Relaxed surfaces of La2BiO2 (P21/c)

Miller indices refer to the conventional cell with roughly a = 7.7 Å, b = 5.8 Å, c = 11.5 Å, beta = 112.0°. A slab's termination, or an adsorbate's site, needn't be the most stable one. Unless it was free, the lattice is the bulk crystal's, which may come from another functional.

A (112) slab (16 Bi, 32 La and 32 O atoms), relaxed in r2SCAN:
80
Lattice="9.644 0 0 3.5395 15.9725 0 0 0 26.5558" pbc="T T F"
O 10.351 4.018 7.832
O 11.31 8.062 7.877
O 2.658 11.979 7.995
O 13.079 15.951 7.957
La 2.081 5.861 8.473
Bi 6.74 11.547 8.506
La 1.163 1.822 8.553
La 7.397 0.409 8.735
La 8.251 4.531 8.672
La 9.152 8.559 8.675
La 3.059 9.798 8.652
La 3.957 13.752 8.724
Bi 7.331 14.835 8.676
Bi 5.527 7.268 8.821
La 10.105 12.448 8.754
Bi 4.366 3.153 8.978
O 8.643 2.304 9.345
O 9.575 6.324 9.317
O 10.528 10.266 9.446
O 11.406 14.258 9.48
O 7.959 4.577 10.941
O 7.039 0.546 10.988
O 8.791 8.578 10.952
O 9.704 12.528 11.049
Bi 2.418 3.828 11.389
La 4.814 1.027 11.722
La 5.729 5.077 11.71
Bi 3.073 7.657 11.661
La 6.535 9.062 11.704
La 7.429 13.016 11.723
La 8.362 2.378 11.79
La 9.247 6.4 11.752
La 10.117 10.346 11.825
Bi 4.75 15.74 11.81
Bi 3.796 11.561 11.884
La 11.029 14.315 11.855
O 6.195 2.846 12.49
O 7.081 6.873 12.514
O 7.905 10.824 12.535
O 8.814 14.805 12.541
O 4.369 1.167 14.014
O 5.279 5.149 14.021
O 6.103 9.099 14.041
O 6.988 13.127 14.065
Bi 8.434 0.232 14.746
La 2.155 1.657 14.701
Bi 9.388 4.411 14.672
La 3.067 5.626 14.731
La 5.754 2.957 14.833
La 3.936 9.572 14.804
La 7.455 10.895 14.846
La 4.821 13.595 14.766
La 8.369 14.945 14.834
La 6.648 6.91 14.851
Bi 10.111 8.316 14.895
Bi 10.765 12.144 15.166
O 3.48 3.445 15.507
O 4.393 7.395 15.604
O 5.225 11.395 15.615
O 6.145 15.426 15.568
O 1.777 1.715 17.076
O 2.655 5.706 17.11
O 3.609 9.648 17.239
O 4.54 13.669 17.211
Bi 8.818 12.82 17.577
Bi 7.656 8.705 17.735
La 9.226 2.22 17.832
La 3.079 3.525 17.802
La 5.787 15.564 17.821
Bi 5.853 1.138 17.879
La 10.124 6.174 17.904
La 4.032 7.414 17.881
La 4.932 11.441 17.883
La 12.021 14.15 18.002
Bi 6.443 4.425 18.05
La 11.102 10.112 18.083
O 0.105 0.022 18.599
O 10.526 3.994 18.561
O 1.874 7.91 18.678
O 2.833 11.955 18.724

A (21-2) slab (16 Bi, 32 La and 32 O atoms), relaxed in r2SCAN with the first 40 atoms held:
80
Lattice="11.2122 0 0 -2.3253 13.7358 0 0 0 26.5484" pbc="T T F"
O 4.494 1.934 10.923
O -0.05 12.23 10.933
O 6.728 5.423 10.973
O 8.928 8.865 10.96
Bi 3.427 9.846 11.492
Bi 1.016 6.324 11.632
La 2.613 3.159 11.687
La 6.376 3.187 11.738
La 4.836 6.624 11.708
La -0.393 10.043 11.731
La 7.057 10.102 11.735
La 1.83 13.445 11.711
La -1.933 13.503 11.715
Bi 10.196 3.487 11.814
La 8.599 6.652 11.759
Bi 5.459 13.701 11.954
O 2.284 0.946 12.485
O 4.485 4.388 12.473
O 6.719 7.877 12.523
O 8.937 11.317 12.513
O 2.275 3.4 14.035
O 4.494 6.84 14.025
O 0.041 0.034 14.063
O 6.728 10.328 14.075
Bi 5.753 1.016 14.595
Bi 1.016 11.229 14.734
La 1.933 1.213 14.833
La 9.382 1.272 14.837
La 4.156 4.615 14.814
La 0.393 4.673 14.818
La 2.613 8.064 14.789
La 6.376 8.093 14.84
La 4.836 11.529 14.811
Bi -1.016 8.393 14.917
La 8.599 11.558 14.862
Bi 7.785 4.871 15.056
O 0.05 2.487 15.616
O 2.284 5.852 15.588
O 4.485 9.294 15.576
O 6.719 12.782 15.626
O 2.166 10.824 7.848
O 6.691 0.579 7.92
O 8.857 3.998 7.916
O -0.14 7.405 7.863
Bi 0.887 1.342 8.488
La 1.807 8.607 8.515
La 8.558 1.779 8.612
La -0.459 5.203 8.554
La 0.288 12.033 8.636
La 4.019 12.08 8.551
Bi 7.897 12.361 8.643
La 4.783 1.751 8.654
La 6.997 5.191 8.688
La 9.272 8.648 8.663
Bi 3.091 5.113 8.785
Bi 5.315 8.926 9.005
O 8.848 6.465 9.346
O 2.16 13.261 9.348
O 6.656 3.014 9.38
O -0.063 9.794 9.353
O 9.052 1.455 17.2
O 0.063 4.923 17.196
O 2.364 8.252 17.203
O 4.556 11.702 17.168
Bi 5.897 5.79 17.543
Bi 8.121 9.603 17.763
Bi 3.315 2.355 17.905
La -0.288 2.683 17.913
La 1.941 6.068 17.885
La 4.215 9.526 17.861
La 2.655 12.938 17.936
La 6.429 12.966 17.895
La 7.194 2.636 17.998
La 9.405 6.109 18.034
La 0.459 9.513 17.995
Bi -0.887 13.375 18.061
O 6.846 0.401 18.629
O 2.356 10.718 18.633
O 9.046 3.892 18.7
O 0.14 7.311 18.686

A (11-2) slab (12 Bi, 24 La and 24 O atoms), relaxed in r2SCAN with the first 24 atoms held:
60
Lattice="9.644 0 0 -0.79 12.6008 0 0 0 27.2012" pbc="T T F"
Bi 2.379 7.134 11.344
Bi 5.068 3.82 11.517
Bi 7.234 1.089 11.752
Bi -0.512 10.376 11.925
O 1.73 1.499 12.641
O 8.822 4.63 12.596
O 6.204 7.776 12.59
O 3.564 10.969 12.643
La 1.354 3.807 12.945
La 8.413 6.942 12.92
La 3.933 0.679 12.98
La 5.773 10.113 12.954
La 4.875 6.685 14.221
La 2.245 9.852 14.247
La 0.395 0.422 14.281
La 7.454 3.557 14.256
O -0.014 2.734 14.605
O 7.078 5.865 14.56
O 4.454 8.996 14.558
O 1.814 12.188 14.612
Bi 8.53 9.589 15.276
Bi 1.574 6.275 15.449
Bi 3.74 3.544 15.684
Bi 6.429 0.23 15.857
Bi 3.017 7.645 8.355
O -0.043 5.233 8.648
O 2.7 2.26 8.719
O 7.06 8.41 8.692
O 4.509 11.76 8.739
Bi 0.122 10.876 8.813
La -0.44 7.55 8.939
La 6.506 10.6 8.924
La 2.095 4.482 8.98
La 4.73 1.309 9.108
La 1.319 1.117 10.337
La 8.347 4.248 10.35
La 5.735 7.376 10.305
La 3.123 10.548 10.289
O 0.866 3.408 10.632
O 7.957 6.521 10.623
O 3.491 0.306 10.679
O 5.354 9.717 10.664
O 5.317 7.058 16.522
O 2.664 10.248 16.537
O 0.851 0.843 16.578
O 7.942 3.956 16.569
La 0.461 3.116 16.852
La 7.489 6.247 16.864
La 4.895 9.416 16.912
La 2.283 12.589 16.896
La 4.078 6.055 18.093
La 6.713 2.882 18.221
La 1.512 9.364 18.277
La 8.458 12.415 18.262
Bi 7.896 9.089 18.388
O 6.108 5.104 18.482
O 3.509 8.204 18.462
O 0.958 11.555 18.509
O 8.851 2.131 18.553
Bi 5.001 12.32 18.847

A (10-1) slab (8 Bi, 16 La and 16 O atoms), relaxed in r2SCAN:
40
Lattice="5.8043 0 0 0 11.2122 0 0 0 28.5158" pbc="T T F"
La 1.431 1.751 7.889
O 0.008 11.159 7.903
Bi 2.019 5.989 7.984
O 2.721 11.103 7.953
La 1.329 9.367 8.135
La 4.303 0.281 9.633
O 2.902 2.233 9.602
O 0.001 2.252 9.589
Bi 4.081 7.771 9.644
La 4.357 4.145 9.767
La 1.469 2.546 11.536
La 1.451 6.322 11.54
Bi 1.24 10.073 11.514
O 0.03 4.417 11.567
O 2.933 4.407 11.577
Bi 4.586 1.012 13.227
La 4.32 8.573 13.307
La 4.366 4.792 13.442
O 2.886 6.68 13.378
O 5.775 6.692 13.374
O 2.873 8.963 15.142
O 5.788 8.976 15.137
La 1.464 10.864 15.074
La 1.417 7.083 15.209
Bi 1.684 3.431 15.289
O 0.031 0.036 16.938
O 2.932 0.026 16.949
La 4.371 1.897 16.98
Bi 4.142 5.582 17.002
La 4.353 9.334 16.976
La 1.455 0.298 18.749
O 0 2.21 18.914
O 2.903 2.191 18.927
La 1.401 4.163 18.883
Bi 1.178 7.885 18.872
La 4.231 6.289 20.38
Bi 4.921 9.667 20.532
La 4.333 2.692 20.627
O 2.911 4.497 20.613
O 5.624 4.553 20.562
